Relaxed point defects in CdZn4Te4Se (Imm2)

Each is one defect in a periodic cell, named by the atoms that it adds and removes. Nearby atoms may have rearranged, and its site needn't be the most stable one. Unless it was free, the lattice is the bulk crystal's, which may come from another functional.

One interstitial Ag atom (AgCd5Se5Te20Zn20), relaxed in r2SCAN+rVV10 with the lattice free:
51
Lattice="8.6275 0 6.1157 6.4777 -10.7747 -3.0677 0 21.5493 0" pbc="T T T"
Zn 6.476 -6.379 -2.9
Zn 6.481 -2.102 -2.927
Zn 6.481 2.094 -2.927
Zn 6.476 6.371 -2.9
Se 6.52 -0.004 -1.638
Ag 8.656 10.771 -1.462
Te 6.476 -4.245 -1.366
Te 6.476 4.237 -1.366
Te 6.428 8.512 -1.35
Te 6.428 13.029 -1.35
Cd 4.393 -0.004 -0.124
Cd 8.647 -0.004 -0.032
Zn 8.624 -4.368 0.161
Zn 4.316 4.393 0.15
Zn 8.624 4.36 0.161
Zn 8.623 8.617 0.197
Zn 4.288 8.672 0.185
Zn 4.288 12.869 0.185
Zn 8.623 12.924 0.197
Zn 4.316 17.148 0.15
Se 4.314 10.771 1.467
Se 8.627 10.771 1.514
Te 12.946 -6.528 1.703
Te 8.624 -2.224 1.693
Te 12.954 -2.242 1.683
Te 4.346 2.246 1.703
Te 8.624 2.216 1.693
Te 12.954 2.234 1.683
Te 4.304 6.512 1.716
Te 8.628 6.486 1.719
Te 12.946 6.52 1.703
Te 4.304 15.03 1.716
Te 8.628 15.056 1.719
Te 4.346 19.295 1.703
Cd 6.446 10.771 3.052
Cd 10.803 10.771 3.05
Zn 10.795 -2.1 3.173
Zn 6.493 2.102 3.223
Zn 10.795 2.092 3.173
Zn 6.461 6.383 3.232
Zn 10.797 6.389 3.236
Zn 6.461 15.158 3.232
Zn 10.797 15.152 3.236
Zn 6.493 19.439 3.223
Se 10.8 -0.004 4.443
Se 6.446 -0.004 4.504
Te 10.782 4.238 4.757
Te 10.789 8.545 4.755
Te 10.789 12.997 4.755
Te 10.782 17.303 4.757
Cd 8.586 -0.004 6.015

One interstitial C atom (CCd8Se8Te32Zn32), relaxed in r2SCAN+rVV10 with the lattice free:
81
Lattice="-8.6218 -0.1024 -6.0366 -8.6634 -0.0821 6.0956 0.2918 21.4849 -18.1628" pbc="T T T"
Zn -5.657 19.939 -20.951
C -7.26 18.933 -20.452
Se -10.465 21.329 -19.784
Se -14.761 21.309 -19.607
Cd -8.131 20.414 -18.917
Cd -16.789 21.169 -17.898
Zn -8.611 16.908 -17.814
Te -12.54 19.2 -16.516
Te -4.228 19.26 -16.548
Te -8.576 14.774 -16.357
Te -8.388 19.133 -16.428
Zn -2.155 19.345 -14.996
Zn -10.725 14.961 -14.851
Zn -6.376 15.034 -14.918
Zn -10.481 19.348 -14.886
Zn -6.273 19.372 -14.905
Te -15.288 16.966 -13.464
Se -10.301 21.356 -13.508
Te -10.744 12.789 -13.384
Te -6.383 12.884 -13.402
Te -10.696 17.153 -13.388
Te -6.372 17.18 -13.388
Te -2.089 17.201 -13.403
Zn -12.965 17.07 -12.013
Zn -8.52 8.493 -11.882
Zn -8.563 12.625 -11.939
Zn -12.891 12.678 -11.871
Zn -4.223 12.759 -11.911
Zn -8.523 16.909 -11.891
Zn -4.229 17.056 -11.877
Se -12.874 10.602 -10.582
Se -8.544 10.59 -10.594
Se -4.223 10.69 -10.611
Te -8.629 14.774 -10.4
Te -12.942 14.918 -10.434
Te -4.243 14.924 -10.36
Te -8.511 6.343 -10.345
Te -8.516 18.925 -10.146
Cd -10.706 10.601 -9.053
Cd -6.378 10.637 -9.064
Cd -2.057 10.684 -9.088
Cd -15.037 10.6 -9.049
Zn -6.459 14.923 -8.956
Zn -6.344 6.278 -8.853
Zn -10.789 15.009 -8.876
Zn -10.675 6.233 -8.843
Te -10.762 12.847 -7.358
Te -10.66 4.085 -7.329
Te -6.351 4.133 -7.341
Te -15.03 8.417 -7.302
Te -10.712 8.396 -7.328
Te -6.378 8.438 -7.335
Te -2.054 8.496 -7.344
Te -6.431 12.863 -7.335
Zn -4.165 4.314 -5.864
Zn -8.607 12.699 -5.855
Zn -12.816 4.228 -5.806
Zn -8.506 4.246 -5.834
Zn -12.864 8.52 -5.816
Zn -8.547 8.537 -5.845
Zn -4.218 8.614 -5.847
Se -8.575 10.63 -4.551
Te -8.476 2.106 -4.278
Te -4.107 2.205 -4.3
Te -12.846 6.375 -4.273
Te -8.533 6.395 -4.302
Te -4.213 6.458 -4.32
Te -12.842 2.16 -4.178
Zn -1.86 2.033 -2.856
Zn -15.139 1.904 -2.824
Zn -10.637 2.012 -2.776
Zn -6.279 2.268 -2.841
Zn -10.681 6.264 -2.774
Zn -6.369 6.394 -2.799
Se -6.195 0.358 -1.37
Te -10.643 4.146 -1.232
Te -6.377 4.315 -1.231
Cd -12.826 -0.004 -0.006
Cd -4.044 0.129 0.114
Zn -8.516 4.137 0.356
Te -8.524 1.846 1.589

One interstitial N atom (Cd8NSe8Te32Zn32, net moment 1 μB), relaxed in r2SCAN+rVV10 with the lattice free:
81
Lattice="-8.5969 -0.0094 -6.1617 -8.5969 0.0094 6.1617 0 21.2672 -18.4521" pbc="T T T"
Zn -8.601 16.972 -18.205
Te -8.601 14.83 -16.701
Te -12.937 19.132 -16.699
Te -8.601 19.13 -16.704
Te -4.265 19.132 -16.699
Zn -10.828 14.963 -15.262
Zn -6.374 14.963 -15.262
Zn -15.099 19.21 -15.212
Zn -2.103 19.21 -15.212
Zn -10.765 19.26 -15.216
Zn -6.437 19.26 -15.216
Te -10.85 12.789 -13.793
Te -6.352 12.789 -13.793
Te -10.781 17.086 -13.718
Te -6.421 17.086 -13.718
Te -15.012 17.174 -13.51
Te -2.19 17.174 -13.51
Zn -8.601 12.991 -12.535
Zn -8.601 16.67 -12.301
Cd -8.601 21.108 -12.253
Zn -8.601 8.649 -12.137
Zn -12.816 12.648 -12.055
Zn -4.386 12.648 -12.055
Zn -12.819 17.023 -12.064
Zn -4.383 17.023 -12.064
N -8.601 14.811 -11.762
Se -8.601 10.807 -10.997
Se -12.824 10.581 -10.789
Se -4.378 10.581 -10.789
Te -8.601 6.473 -10.601
Te -12.792 14.857 -10.577
Te -4.409 14.857 -10.577
Te -8.601 18.816 -10.597
Te -8.601 14.317 -9.811
Cd -15.02 10.554 -9.309
Cd -2.182 10.554 -9.31
Cd -10.619 10.7 -9.285
Cd -6.583 10.7 -9.285
Zn -10.749 6.341 -9.067
Zn -6.453 6.341 -9.067
Zn -10.913 15.035 -8.758
Zn -6.289 15.035 -8.758
Te -10.757 4.209 -7.517
Te -6.445 4.209 -7.517
Te -15.062 8.413 -7.517
Te -2.14 8.413 -7.517
Te -10.742 8.482 -7.53
Te -6.46 8.482 -7.53
Te -10.812 12.789 -7.364
Te -6.39 12.789 -7.364
Zn -12.906 4.312 -5.983
Zn -8.601 4.267 -5.996
Zn -4.295 4.312 -5.983
Zn -8.601 8.54 -6.003
Zn -12.908 8.574 -6.024
Zn -4.294 8.574 -6.024
Zn -8.601 12.699 -5.923
Se -8.601 10.599 -4.658
Te -8.601 2.113 -4.465
Te -12.908 2.184 -4.431
Te -4.294 2.184 -4.431
Te -12.899 6.442 -4.443
Te -8.601 6.397 -4.445
Te -4.303 6.442 -4.443
Zn -15.055 2.073 -2.902
Zn -10.741 2.058 -2.934
Zn -6.461 2.058 -2.934
Zn -2.147 2.073 -2.902
Zn -10.75 6.303 -2.916
Zn -6.452 6.303 -2.916
Se -10.726 0 -1.603
Se -6.475 0 -1.603
Te -10.746 4.188 -1.358
Te -6.456 4.188 -1.358
Cd -12.887 0.019 -0.055
Cd -4.315 0.019 -0.055
Cd -8.601 0.046 -0.018
Zn -8.601 4.358 0.177
Te -8.601 2.23 1.738
Se -10.733 0.021 4.596
Se -6.468 0.021 4.596

One interstitial H atom (Cd8HSe8Te32Zn32, net moment 1 μB), relaxed in r2SCAN+rVV10 with the lattice free:
81
Lattice="-8.6075 -0.0179 -6.1167 -8.6075 0.0179 6.1167 0 21.4264 -18.2872" pbc="T T T"
Cd -8.613 21.403 -24.391
Zn -6.457 19.48 -21.179
Zn -10.712 19.382 -21.113
Te -6.457 17.677 -19.258
Cd -12.908 21.421 -18.274
Zn -8.691 17.12 -18.006
Te -8.606 14.922 -16.588
Te -12.924 19.195 -16.556
Te -8.659 19.273 -16.484
Te -4.255 19.273 -16.484
Zn -10.767 15.043 -15.069
Zn -6.457 15.058 -15.063
Zn -10.809 19.4 -14.996
Zn -6.457 19.376 -15.035
H -15.064 16.258 -14.558
Te -10.789 12.873 -13.591
Te -6.457 12.896 -13.562
Te -10.776 17.193 -13.523
Te -6.457 17.197 -13.524
Te -2.137 17.193 -13.523
Zn -8.604 8.607 -12.056
Zn -8.642 12.728 -12.099
Zn -4.272 12.728 -12.099
Zn -12.912 12.788 -12.047
Zn -8.61 17.072 -12.009
Zn -4.303 17.072 -12.009
Zn -12.83 17.138 -11.889
Se -8.596 10.682 -10.753
Se -4.317 10.682 -10.753
Se -12.912 10.706 -10.744
Te -8.676 14.876 -10.571
Te -4.237 14.876 -10.571
Te -8.608 6.469 -10.494
Te -12.915 14.94 -10.471
Te -8.597 19.213 -10.439
Cd -15.064 10.717 -9.19
Cd -10.748 10.684 -9.21
Cd -6.457 10.694 -9.174
Cd -2.165 10.684 -9.21
Zn -6.457 14.84 -9.199
Zn -6.457 6.347 -8.972
Zn -10.762 6.357 -8.973
Zn -10.753 15.061 -8.952
Te -15.064 8.512 -7.454
Te -10.731 12.891 -7.474
Te -10.767 4.224 -7.437
Te -6.457 4.222 -7.425
Te -10.761 8.501 -7.444
Te -6.457 8.49 -7.44
Te -2.152 8.501 -7.444
Te -6.457 12.902 -7.44
Zn -12.911 4.348 -5.905
Zn -8.617 4.349 -5.915
Zn -4.296 4.349 -5.915
Zn -12.917 8.625 -5.939
Zn -8.609 8.644 -5.935
Zn -4.304 8.644 -5.935
Zn -8.609 12.806 -5.93
Se -8.608 10.724 -4.627
Te -12.915 2.216 -4.357
Te -8.613 2.206 -4.385
Te -4.3 2.206 -4.385
Te -12.912 6.487 -4.377
Te -8.612 6.492 -4.386
Te -4.301 6.492 -4.386
Zn -10.753 2.082 -2.858
Zn -2.16 2.082 -2.858
Zn -6.457 2.159 -2.88
Zn -10.758 6.375 -2.856
Zn -6.457 6.394 -2.867
Zn -15.064 2.083 -2.844
Se -6.457 0.108 -1.562
Se -10.735 0.022 -1.521
Se -2.178 0.022 -1.521
Te -10.753 4.242 -1.32
Te -6.457 4.278 -1.313
Cd -8.581 0.025 0.028
Cd -4.332 0.025 0.028
Zn -8.609 4.365 0.212
Te -8.605 2.234 1.76
Se -6.457 0.02 4.577

One interstitial Mg atom (Cd8MgSe8Te32Zn32), relaxed in r2SCAN+rVV10 with the lattice free:
81
Lattice="-8.6418 0.0007 -6.1186 -8.6418 -0.0007 6.1186 0 21.4914 18.3534" pbc="T T T"
Zn -8.635 4.311 0.202
Te -12.956 2.184 1.746
Te -8.635 2.18 1.745
Te -4.313 2.184 1.746
Te -8.635 6.434 1.754
Zn -10.794 2.071 3.25
Zn -6.475 2.071 3.25
Zn -15.116 2.053 3.252
Zn -2.153 2.053 3.252
Zn -10.796 6.345 3.27
Zn -6.473 6.345 3.27
Se -10.788 0.004 4.57
Se -6.481 0.004 4.57
Te -15.114 4.2 4.806
Te -10.798 4.212 4.81
Te -6.471 4.212 4.81
Te -2.155 4.2 4.806
Te -10.799 8.481 4.815
Te -6.47 8.481 4.815
Zn -12.957 4.325 6.33
Zn -8.635 4.328 6.322
Zn -4.312 4.325 6.33
Zn -12.97 8.6 6.299
Zn -8.635 8.623 6.315
Zn -4.299 8.6 6.299
Zn -8.635 12.768 6.297
Se -12.979 10.676 7.607
Se -8.635 10.699 7.626
Se -4.29 10.676 7.607
Te -8.635 14.966 7.795
Te -8.635 2.193 7.867
Te -12.958 6.461 7.867
Te -8.635 6.463 7.859
Te -4.311 6.461 7.867
Cd -10.823 10.628 9.14
Cd -6.446 10.628 9.14
Cd -15.102 10.688 9.202
Cd -2.167 10.688 9.202
Zn -10.858 15.09 9.349
Zn -6.411 15.09 9.349
Zn -10.792 6.328 9.379
Zn -6.477 6.328 9.379
Te -10.94 12.858 10.831
Te -6.329 12.858 10.831
Te -10.781 8.461 10.921
Te -6.488 8.461 10.921
Te -15.13 12.913 10.924
Te -2.139 12.913 10.924
Zn -8.635 15.037 10.866
Te -10.849 17.291 10.903
Te -6.421 17.291 10.903
Cd -8.635 21.483 12.244
Zn -8.635 8.576 12.449
Zn -13.003 12.762 12.442
Mg -8.635 12.783 12.438
Zn -4.266 12.762 12.442
Zn -12.961 17.143 12.469
Zn -8.635 17.103 12.451
Zn -4.308 17.143 12.469
Se -8.635 10.619 13.796
Te -12.908 14.966 13.949
Te -4.361 14.966 13.949
Te -12.943 19.291 13.983
Te -8.635 19.273 13.976
Te -4.326 19.291 13.983
Te -8.635 15.037 14.142
Zn -15.101 19.441 15.475
Zn -10.788 19.407 15.49
Zn -6.481 19.407 15.49
Zn -2.168 19.441 15.475
Zn -10.821 15.105 15.582
Zn -6.448 15.105 15.582
Se -10.79 21.476 16.807
Se -6.479 21.476 16.807
Te -10.811 17.267 17.063
Te -6.458 17.267 17.063
Cd -12.958 21.48 18.341
Cd -4.311 21.48 18.341
Cd -8.635 21.462 18.363
Zn -8.635 17.135 18.539
Te -8.635 19.26 20.109
